Relaxed point defects in NbHfN2 (R-3m)

Each is one defect in a periodic cell, named by the atoms that it adds and removes. Nearby atoms may have rearranged, and its site needn't be the most stable one. Unless it was free, the lattice is the bulk crystal's, which may come from another functional.

One N vacancy (Hf24N47Nb24), relaxed in PBEsol:
95
Lattice="9.1719 5.2954 0 0 -10.5908 0 3.0573 7.0605 -10.78" pbc="T T T"
N 10.687 4.437 -10.778
Nb 6.116 -1.766 -9.417
Nb 3.056 -1.71 -9.438
Nb 4.59 0.891 -9.41
Nb 7.636 0.884 -9.41
Nb 10.653 0.858 -9.442
Nb 3.058 3.53 -9.416
Nb 6.12 3.524 -9.408
Nb 9.171 3.532 -9.415
Nb 4.632 6.151 -9.442
Nb 7.652 6.178 -9.409
Nb 10.697 6.187 -9.409
Nb 9.168 8.819 -9.409
N 3.057 -3.529 -8.197
N 4.608 -0.878 -8.097
N 7.643 -0.883 -8.1
N 3.059 1.766 -8.102
N 6.115 1.766 -8.094
N 9.158 1.784 -8.098
N 4.578 4.392 -8.097
N 7.644 4.413 -8.101
N 10.677 4.417 -8.096
N 6.128 7.079 -8.099
N 9.172 7.059 -8.096
N 10.709 9.686 -8.095
Hf 3.058 -5.28 -6.739
Hf 4.574 -2.655 -6.737
Hf 7.643 -2.651 -6.697
Hf 3.056 -0.008 -6.714
Hf 6.113 -0.003 -6.705
Hf 9.178 0.004 -6.722
Hf 4.585 2.649 -6.704
Hf 7.645 2.649 -6.697
Hf 10.712 2.641 -6.73
Hf 6.11 5.299 -6.714
Hf 9.172 5.295 -6.695
Hf 10.7 7.941 -6.698
N 4.586 -4.408 -5.401
N 3.048 -1.761 -5.389
N 6.102 -1.775 -5.4
N 9.17 -1.772 -5.38
N 1.532 0.883 -5.38
N 4.58 0.888 -5.39
N 7.65 0.877 -5.39
N 10.697 0.882 -5.4
N 3.059 3.538 -5.4
N 6.127 3.54 -5.38
N 9.181 3.527 -5.391
N 7.643 6.173 -5.379
Hf 1.529 -6.176 -4.082
Hf 3.057 -3.53 -4.085
Hf 6.119 -3.534 -4.066
Hf 4.584 -0.883 -4.083
Hf 7.644 -0.884 -4.076
Hf 3.052 1.761 -4.058
Hf 6.116 1.768 -4.075
Hf 9.173 1.773 -4.066
Hf 4.587 4.416 -4.083
Hf 1.517 -0.876 -4.05
Hf 7.655 4.42 -4.043
Hf 9.171 7.045 -4.041
N 1.52 -7.921 -2.685
N 3.057 -5.294 -2.684
N 6.101 -5.314 -2.681
N 1.552 -2.652 -2.684
N 4.585 -2.648 -2.679
N 7.651 -2.627 -2.683
N 3.071 -0.019 -2.682
N 6.114 0 -2.686
N 9.171 0 -2.678
N 4.586 2.648 -2.68
N 7.621 2.644 -2.683
N 9.172 5.295 -2.583
Nb 3.061 -7.054 -1.371
Nb 1.533 -4.421 -1.371
Nb 4.577 -4.413 -1.371
Nb 3.058 -1.767 -1.365
Nb 6.109 -1.759 -1.372
Nb 9.171 -1.764 -1.364
Nb 4.594 0.881 -1.37
Nb 7.639 0.875 -1.37
Nb 6.114 3.531 -1.363
Nb 7.597 -4.386 -1.338
Nb 1.576 0.908 -1.338
Nb 9.173 3.475 -1.342
N 1.541 -7.921 -0.001
N 0 -5.295 0
N 3.058 -5.295 0
N 6.086 -5.295 0.001
N 1.542 -2.672 -0.002
N 4.586 -2.648 0
N 3.085 -0.001 -0.001
N 6.114 -0.001 0
N 4.586 2.648 0
N 7.63 2.625 0.001
